Relaxed structures from a DFT study of Mn substituting for Cu at the (101)[010] symmetric tilt grain boundary in θ-CuAl2

They can include metastable forms and reference structures, such as a clean host or a free molecule. Learned potentials proposed many of the starting structures, and made any amorphous part.

A bicrystal and its third vector (Al112Cu55Mn, net moment 2.7 μB), relaxed in r2SCAN:
168
Lattice="9.0021 -3.8423 -0.0006 6.0014 7.6847 -0.0072 -0.0093 -0.0178 26.515" pbc="T T T"
Cu 6.038 -1.508 0.008
Al 4.076 0.081 0.006
Al 10.078 0.082 -0.003
Al 0.999 0.954 0.009
Al 7.002 0.952 0.001
Cu 3.038 2.334 0.01
Cu 9.039 2.335 0.005
Al 7.077 3.925 0.009
Al 13.079 3.924 0.002
Al 4.003 4.798 0.001
Al 9.997 4.799 0.002
Cu 6.04 6.178 0.001
Al 8.06 -1.41 1.562
Al 5.064 2.437 1.56
Al 11.064 2.436 1.559
Al 8.061 6.275 1.566
Cu 11.97 0.039 1.95
Cu 8.968 -3.806 1.953
Cu 5.963 0.039 1.953
Cu 8.966 3.882 1.958
Al 2.095 1.574 2.371
Al 8.093 1.575 2.365
Al 5.097 5.416 2.363
Al 11.093 5.419 2.361
Al 3.964 0.072 3.503
Al 9.967 0.067 3.488
Al 6.966 3.914 3.499
Al 12.969 3.914 3.488
Cu 8.998 -2.262 3.8
Cu 5.994 1.582 3.803
Cu 11.999 1.581 3.796
Cu 8.999 5.419 3.812
Al 6.96 -0.768 4.161
Al 3.958 3.078 4.164
Al 9.958 3.068 4.168
Al 6.961 6.919 4.168
Al 8.033 1.579 5.349
Al 11.047 5.429 5.349
Al 2.038 1.581 5.358
Al 5.039 5.429 5.362
Cu 3.001 -0.76 5.695
Cu 9.003 -0.764 5.689
Cu 5.993 3.086 5.691
Cu 12.006 3.079 5.681
Al 8.037 -3.104 6.032
Al 5.044 0.745 6.039
Al 11.046 0.737 6.015
Al 8.042 4.582 6.049
Al 6.965 -0.758 7.204
Al 3.952 3.097 7.22
Al 9.967 3.078 7.202
Al 6.965 6.931 7.223
Cu 9.013 0.748 7.552
Cu 3.01 0.755 7.565
Cu 6.002 4.594 7.575
Cu 11.993 4.592 7.558
Al 3.97 -1.588 7.886
Al 9.966 -1.613 7.885
Al 6.968 2.245 7.882
Al 12.95 2.254 7.9
Al 8.031 -3.084 9.103
Al 11.049 0.728 9.085
Al 5.052 0.76 9.114
Al 8.041 4.61 9.105
Cu 6.022 -1.576 9.437
Cu 9.015 2.224 9.431
Cu 5.983 6.109 9.439
Cu 3.002 2.24 9.458
Al 8.042 -0.103 9.737
Al 11.042 3.771 9.749
Al 2.03 -0.075 9.762
Al 5.032 3.745 9.753
Al 3.913 -1.603 10.876
Al 9.904 -1.587 10.903
Al 6.918 2.243 10.905
Al 12.913 2.236 10.908
Cu 6.047 -0.07 11.32
Mn 9.034 3.747 11.285
Cu 3.039 3.77 11.32
Cu 6.046 7.617 11.313
Al 6.949 -2.454 11.715
Al 3.932 1.362 11.714
Al 9.943 1.388 11.73
Al 6.962 5.212 11.677
Al 10.904 3.694 13.197
Cu 8.966 -2.382 13.271
Al 4.995 -1.001 13.266
Al 10.996 -0.977 13.27
Al 1.931 -0.116 13.337
Al 7.921 -0.133 13.333
Cu 5.947 1.446 13.284
Cu 11.988 1.453 13.284
Al 7.993 2.827 13.26
Al 14.039 2.815 13.264
Al 4.931 3.704 13.303
Cu 8.958 5.304 13.26
Al 6.904 -2.501 14.814
Al 9.949 1.358 14.834
Al 6.949 5.213 14.847
Al 3.931 1.361 14.855
Cu 6.021 -0.094 15.24
Cu 3.044 3.752 15.242
Cu 9.031 3.753 15.221
Cu 6.015 7.607 15.232
Al 3.896 -1.624 15.624
Al 9.915 -1.621 15.627
Al 6.907 2.219 15.62
Al 12.912 2.222 15.631
Al 2.03 -0.116 16.764
Al 8.029 -0.122 16.76
Al 5.039 3.717 16.77
Al 11.03 3.722 16.76
Cu 5.993 -1.631 17.081
Cu 2.998 2.217 17.095
Cu 8.999 2.213 17.072
Cu 6 6.06 17.078
Al 8.031 -3.117 17.442
Al 11.04 0.723 17.436
Al 8.036 4.561 17.439
Al 5.036 0.72 17.45
Al 3.957 -1.632 18.638
Al 9.958 -1.628 18.629
Al 6.956 2.212 18.626
Al 12.961 2.213 18.628
Cu 2.99 0.709 18.966
Cu 8.991 0.714 18.958
Cu 5.994 4.558 18.962
Cu 11.993 4.556 18.958
Al 6.95 -0.789 19.298
Al 3.953 3.051 19.305
Al 9.953 3.052 19.298
Al 6.952 6.896 19.3
Al 8.027 -3.139 20.494
Al 5.028 0.701 20.497
Al 11.028 0.704 20.488
Al 8.03 4.543 20.49
Cu 2.985 -0.801 20.841
Cu 8.986 -0.8 20.831
Cu 5.986 3.041 20.834
Cu 11.987 3.042 20.831
Al 2.021 1.543 21.17
Al 8.022 1.543 21.163
Al 5.022 5.386 21.164
Al 11.024 5.386 21.163
Al 6.941 -0.808 22.352
Al 3.943 3.036 22.353
Al 9.943 3.035 22.353
Al 6.942 6.877 22.353
Cu 8.982 -2.302 22.712
Cu 5.981 1.54 22.717
Cu 11.982 1.541 22.714
Cu 8.981 5.382 22.716
Al 3.949 0.032 23.033
Al 9.949 0.033 23.025
Al 6.948 3.874 23.027
Al 12.952 3.875 23.023
Al 2.077 1.536 24.161
Al 8.078 1.535 24.154
Al 5.076 5.379 24.155
Al 11.079 5.378 24.154
Cu 8.948 -3.839 24.563
Cu 5.948 0 24.565
Cu 11.949 0.002 24.565
Cu 8.948 3.841 24.567
Al 8.044 -1.445 24.956
Al 5.046 2.398 24.958
Al 11.045 2.397 24.957
Al 8.042 6.238 24.957
